Relaxed structures from a DFT study of B on Si's site next to interstitial Cu in SiO2 (P3221)

They can include metastable forms, forms that only their symmetry keeps from distorting, and reference structures, such as a clean host or a free molecule. Many lattices were held, and may come from another functional. Learned potentials proposed many of the starting structures, and made any amorphous part.

A supercell with the defect (1 B, 1 Cu, 48 O and 23 Si atoms, charge +1, net moment 1 μB), relaxed in r2SCAN:
73
Lattice="0 -8.5203 -5.416 0 8.5203 -5.416 9.8384 0 -5.416" pbc="T T T"
O 8.118 0.621 -13.787
O 8.765 3.133 -13.282
O 6.327 -1.21 -13.223
Si 9.613 -4.277 -12.672
Si 9.722 4.271 -12.658
Si 7.213 -0.013 -12.606
O 8.823 5.463 -12.053
O 6.252 1.122 -11.997
O 8.752 -3.189 -11.891
O 5.718 3.694 -11.603
O 8.173 -0.629 -11.458
O 3.317 -0.63 -11.427
Si 6.196 2.328 -10.919
Si 8.682 6.537 -10.855
Si 3.796 -2.04 -10.797
Si 8.669 -2 -10.779
O 2.707 2.462 -10.275
O 7.657 2.529 -10.252
O 7.681 -6.003 -10.211
O 5.242 -1.856 -10.126
O 2.747 -2.509 -9.654
O 0.246 1.727 -9.662
O 5.195 1.862 -9.727
O 7.671 5.994 -9.712
O 7.71 -2.488 -9.588
Si 3.747 2.028 -9.072
Si 8.609 1.993 -9.072
Si 8.626 -6.514 -9.007
Si 1.304 -2.216 -9.016
Si 6.245 6.241 -9.005
Si 6.235 -2.338 -8.941
O 3.221 0.644 -8.438
O 8.048 0.645 -8.392
O 5.674 4.85 -8.437
O 5.795 -3.754 -8.33
O 0.816 -3.602 -8.297
O 8.683 3.129 -7.901
O 3.755 3.158 -7.92
O 6.254 -1.196 -7.785
O 1.39 -1.116 -7.832
O 3.875 -5.151 -7.749
B 5.034 -4.251 -7.275
Si 4.743 4.256 -7.256
Si 2.34 0.042 -7.224
Si 7.171 -0.006 -7.193
O 4.096 -3.1 -6.697
O 3.828 5.4 -6.584
O 1.291 -7.606 -6.55
Cu 2.625 -4.21 -6.471
O 6.216 1.095 -6.493
O 1.462 1.18 -6.511
O 0.874 -5.022 -6.213
O 3.325 -0.602 -6.108
O 8.172 -0.587 -6.059
O 5.699 3.631 -6.123
O 0.786 3.667 -6.046
Si 3.889 -1.975 -5.519
Si 1.242 -6.461 -5.43
Si 1.305 2.303 -5.358
Si 6.199 2.287 -5.398
O 0.313 -1.756 -4.773
O 2.692 -2.758 -4.667
O 5.202 -1.685 -4.681
O 0.281 6.778 -4.741
O 2.708 2.623 -4.621
O 0.258 1.767 -4.244
O 5.215 1.936 -4.166
Si 1.38 -2.349 -3.729
Si 3.782 2.197 -3.493
O 0.849 -3.69 -3.017
O 3.329 0.822 -2.797
O 1.743 -1.237 -2.636
Si 2.427 -0.045 -1.8

A supercell with the defect (1 B, 1 Cu, 48 O and 23 Si atoms, charge +1, net moment 1 μB), relaxed in HSE06:
73
Lattice="0 -8.5203 -5.416 0 8.5203 -5.416 9.8384 0 -5.416" pbc="T T T"
O 8.13 0.633 -13.772
O 8.779 3.145 -13.296
O 6.337 -1.199 -13.235
Si 9.626 -4.278 -12.669
Si 9.731 4.272 -12.657
Si 7.224 -0.016 -12.605
O 6.266 1.108 -11.985
O 8.83 5.454 -12.046
O 8.766 -3.209 -11.869
O 5.723 3.677 -11.623
O 8.18 -0.65 -11.47
O 3.331 -0.643 -11.443
Si 6.196 2.324 -10.925
Si 8.675 6.531 -10.86
Si 3.794 -2.045 -10.796
Si 8.663 -2.011 -10.773
O 2.698 2.468 -10.27
O 7.667 -6.01 -10.199
O 7.647 2.534 -10.247
O 5.229 -1.853 -10.115
O 2.732 -2.5 -9.665
O 0.235 1.727 -9.673
O 5.185 1.866 -9.744
O 7.647 5.998 -9.733
O 7.691 -2.493 -9.597
Si 3.748 2.037 -9.077
Si 8.607 2 -9.078
Si 8.625 -6.509 -9.006
Si 1.299 -2.204 -9.014
Si 6.236 6.251 -9.009
Si 6.226 -2.336 -8.94
O 3.228 0.66 -8.437
O 8.045 0.665 -8.383
O 5.677 4.865 -8.428
O 5.782 -3.743 -8.325
O 0.838 -3.579 -8.262
O 1.391 -1.088 -7.853
O 8.703 3.145 -7.924
O 3.765 3.169 -7.934
O 3.874 -5.145 -7.752
O 6.262 -1.188 -7.795
B 5.025 -4.25 -7.275
Si 4.752 4.255 -7.256
Si 2.351 0.048 -7.231
Si 7.176 -0.006 -7.195
O 4.1 -3.124 -6.669
O 3.836 5.383 -6.567
O 1.304 -7.622 -6.535
Cu 2.632 -4.229 -6.461
O 6.221 1.08 -6.478
O 1.485 1.178 -6.501
O 0.884 -5.043 -6.228
O 3.332 -0.618 -6.133
O 8.182 -0.598 -6.076
O 5.709 3.614 -6.139
O 0.787 3.654 -6.051
Si 3.882 -1.981 -5.518
Si 1.241 -6.472 -5.429
Si 1.303 2.297 -5.355
Si 6.194 2.278 -5.397
O 2.671 -2.749 -4.679
O 0.294 -1.755 -4.749
O 5.177 -1.68 -4.664
O 0.261 6.765 -4.727
O 2.689 2.627 -4.6
O 0.244 1.755 -4.261
O 5.197 1.941 -4.179
Si 1.377 -2.34 -3.724
Si 3.777 2.205 -3.489
O 0.862 -3.677 -3
O 3.332 0.835 -2.787
O 1.753 -1.225 -2.646
Si 2.438 -0.047 -1.801

A supercell with the defect (1 B, 1 Cu, 48 O and 23 Si atoms, charge +1, net moment 1 μB), relaxed in PBEsol:
73
Lattice="0 -8.5203 -5.416 0 8.5203 -5.416 9.8384 0 -5.416" pbc="T T T"
O 8.11 0.597 -13.809
O 8.739 3.119 -13.261
O 6.313 -1.229 -13.2
Si 9.607 -4.275 -12.676
Si 9.708 4.269 -12.659
Si 7.203 -0.013 -12.605
O 8.806 5.481 -12.076
O 6.233 1.134 -12.013
O 8.733 -3.174 -11.907
O 5.718 3.717 -11.586
O 3.317 -0.603 -11.409
O 8.173 -0.604 -11.44
Si 6.201 2.337 -10.918
Si 8.687 6.547 -10.858
Si 3.802 -2.03 -10.801
Si 8.671 -1.991 -10.777
O 2.727 2.464 -10.286
O 7.68 2.539 -10.27
O 7.7 -5.993 -10.23
O 5.265 -1.849 -10.149
O 5.219 1.853 -9.706
O 7.697 5.984 -9.694
O 2.768 -2.518 -9.642
O 7.73 -2.496 -9.567
O 0.264 1.721 -9.64
Si 3.754 2.019 -9.069
Si 8.614 1.986 -9.071
Si 8.626 -6.522 -9.007
Si 1.308 -2.221 -9.022
Si 6.254 6.231 -9.003
Si 6.237 -2.344 -8.94
O 3.223 0.62 -8.452
O 5.672 4.826 -8.459
O 8.044 0.624 -8.409
O 5.788 -3.768 -8.335
O 0.805 -3.622 -8.328
O 3.739 3.143 -7.899
O 8.665 3.114 -7.881
O 6.231 -1.203 -7.77
O 1.371 -1.128 -7.818
O 3.873 -5.159 -7.726
B 5.02 -4.247 -7.267
Si 4.735 4.258 -7.258
Si 2.332 0.038 -7.225
Si 7.159 -0.003 -7.194
O 4.089 -3.097 -6.718
O 1.269 -7.596 -6.565
O 3.811 5.421 -6.61
Cu 2.618 -4.204 -6.456
O 6.194 1.113 -6.512
O 1.449 1.191 -6.524
O 0.873 -5.001 -6.198
O 3.322 -0.591 -6.092
O 5.695 3.661 -6.101
O 8.162 -0.565 -6.041
O 0.777 3.687 -6.03
Si 3.895 -1.975 -5.519
Si 1.248 -6.455 -5.428
Si 1.308 2.312 -5.356
Si 6.202 2.298 -5.398
O 0.331 -1.744 -4.789
O 0.305 6.795 -4.768
O 2.709 -2.779 -4.658
O 5.226 -1.675 -4.695
O 2.726 2.646 -4.637
O 0.279 1.756 -4.223
O 5.234 1.93 -4.147
Si 1.38 -2.362 -3.729
Si 3.784 2.197 -3.492
O 0.84 -3.719 -3.038
O 3.32 0.805 -2.822
O 1.732 -1.26 -2.614
Si 2.417 -0.045 -1.798

A supercell with the defect (1 B, 1 Cu, 48 O and 23 Si atoms, charge +1, net moment 1 μB), relaxed in RPBE:
73
Lattice="0 -8.5203 -5.416 0 8.5203 -5.416 9.8384 0 -5.416" pbc="T T T"
O 8.086 0.582 -13.826
O 6.298 -1.251 -13.173
O 8.724 3.105 -13.242
Si 9.575 -4.274 -12.679
Si 9.7 4.269 -12.657
Si 7.186 -0.014 -12.602
O 8.79 5.486 -12.081
O 6.201 1.135 -12.023
O 8.697 -3.15 -11.938
O 5.736 3.735 -11.572
O 3.305 -0.585 -11.402
O 8.178 -0.571 -11.43
Si 6.205 2.336 -10.915
Si 8.689 6.55 -10.851
Si 3.799 -2.021 -10.805
Si 8.676 -1.975 -10.788
O 2.726 2.464 -10.279
O 7.702 2.52 -10.289
O 7.722 -5.979 -10.243
O 5.274 -1.836 -10.165
O 5.231 1.85 -9.689
O 7.72 5.969 -9.668
O 2.778 -2.528 -9.632
O 7.747 -2.49 -9.566
O 0.275 1.694 -9.609
Si 3.756 2.007 -9.058
Si 8.63 1.972 -9.075
Si 8.623 -6.53 -9.002
Si 1.308 -2.228 -9.022
Si 6.261 6.223 -8.998
Si 6.243 -2.339 -8.95
O 3.231 0.593 -8.454
O 5.662 4.809 -8.475
O 8.081 0.589 -8.423
O 5.805 -3.775 -8.349
O 0.793 -3.641 -8.339
O 3.728 3.126 -7.874
O 8.634 3.106 -7.881
O 6.221 -1.197 -7.774
O 1.362 -1.145 -7.8
O 3.898 -5.188 -7.734
B 5.04 -4.254 -7.274
Si 4.726 4.259 -7.254
Si 2.326 0.035 -7.218
Si 7.166 -0.001 -7.202
O 4.087 -3.074 -6.725
O 1.251 -7.568 -6.577
O 6.203 1.145 -6.556
O 3.793 5.434 -6.626
Cu 2.601 -4.195 -6.478
O 1.426 1.2 -6.545
O 0.826 -4.988 -6.164
O 3.317 -0.566 -6.063
O 5.693 3.689 -6.08
O 8.151 -0.555 -6.022
O 0.783 3.707 -6.02
Si 3.908 -1.958 -5.504
Si 1.236 -6.449 -5.413
Si 1.321 2.319 -5.362
Si 6.215 2.307 -5.41
O 0.353 -1.747 -4.82
O 0.321 6.808 -4.779
O 5.262 -1.654 -4.709
O 2.76 2.647 -4.667
O 2.748 -2.752 -4.594
O 0.312 1.759 -4.205
O 5.259 1.885 -4.158
Si 1.375 -2.357 -3.718
Si 3.802 2.171 -3.51
O 0.828 -3.733 -3.052
O 3.307 0.772 -2.856
O 1.658 -1.257 -2.573
Si 2.394 -0.039 -1.798
